Relaxed point defects in Zr3Zn14Cu3 (Im-3)

Each is one defect in a periodic cell, named by the atoms that it adds and removes. Nearby atoms may have rearranged, and its site needn't be the most stable one. Unless it was free, the lattice is the bulk crystal's, which may come from another functional.

One interstitial H atom (Cu12HZn56Zr12), relaxed in r2SCAN with the lattice free:
81
Lattice="6.7357 6.729 -6.7292 6.7357 6.738 6.7382 6.7357 -6.729 6.7292" pbc="T T T"
Zn 4.587 4.567 -4.563
Zn 7.971 6.732 -3.668
Zr 6.749 4.213 -2.609
Zn 2.244 2.193 -2.182
Zn 11.255 2.193 -2.182
Zn 9.455 5.211 -2.127
Zn 9.457 8.237 -2.121
Zn 11.322 11.293 -2.137
Zn 4.635 2.699 -1.47
Zn 8.863 2.699 -1.47
Cu 11.437 6.726 -1.293
Zn 6.749 6.729 -1.205
Zn 5.527 0 0.011
Zn 7.971 0 0.011
Zn 3.044 1.209 0.006
Zn 10.455 1.209 0.006
Zn 6.749 2.611 0.022
Zr 10.977 4.1 0.006
Cu 5.438 4.683 0.02
Cu 8.06 4.683 0.02
Zn 9.364 6.724 0.017
Zr 10.966 9.343 0.02
Zn 13.485 5.521 0.064
Zn 13.485 2.994 1.222
Zn 6.749 6.733 1.231
Zn 13.485 10.391 1.239
Cu 11.434 6.73 1.331
Zn 4.608 2.691 1.512
Zn 8.89 2.691 1.512
Cu 6.749 -1.319 2.058
Cu 6.749 1.308 2.064
Zn 9.487 5.177 2.15
Zn 9.451 8.237 2.146
Zn 2.175 -2.162 2.166
Zn 2.189 2.167 2.182
Zn 11.309 2.167 2.182
Zr 4.128 -0.004 2.525
Zr 9.37 -0.004 2.525
Zr 6.749 4.209 2.631
Zn 13.485 6.758 2.634
Zn 11.999 4.592 2.706
Zn 14.971 4.592 2.706
Zn 11.958 8.877 2.736
Zn 15.011 8.877 2.736
Zn 12.263 0.003 3.061
Zn 8.003 6.692 3.644
Zn 5.235 -2.132 4.027
Zn 8.263 -2.132 4.027
Zn 5.232 2.138 4.038
Zn 8.266 2.138 4.038
Zn 6.749 -0.001 4.131
Zr 13.485 2.512 4.128
Zr 10.867 6.726 4.235
Zr 16.102 6.726 4.235
Zn 10.779 -1.518 4.602
Zn 10.777 1.508 4.608
Zn 8.911 4.564 4.592
Cu 13.485 5.419 4.692
Cu 13.485 8.046 4.708
Zn 11.344 4.022 5.23
Zn 15.626 4.022 5.23
Cu 8.797 -0.003 5.436
Zn 6.749 -3.616 5.521
Zn 6.749 3.682 5.528
Zr 9.257 -2.629 6.735
Zn 10.87 -0.005 6.746
Zn 6.749 1.226 6.73
Zr 9.268 2.614 6.749
Zn 13.485 4.123 6.742
Zn 9.804 5.51 6.748
Zn 17.166 5.51 6.748
Cu 12.176 2.047 6.75
Cu 14.793 2.047 6.75
Cu 8.8 0.001 8.06
Zn 11.349 4.022 8.261
Zn 15.62 4.022 8.261
Zn 10.747 -1.552 8.879
Zn 10.783 1.508 8.875
Zr 13.485 2.499 9.397
Zn 12.231 -0.037 10.373
H 13.485 1.423 11.145
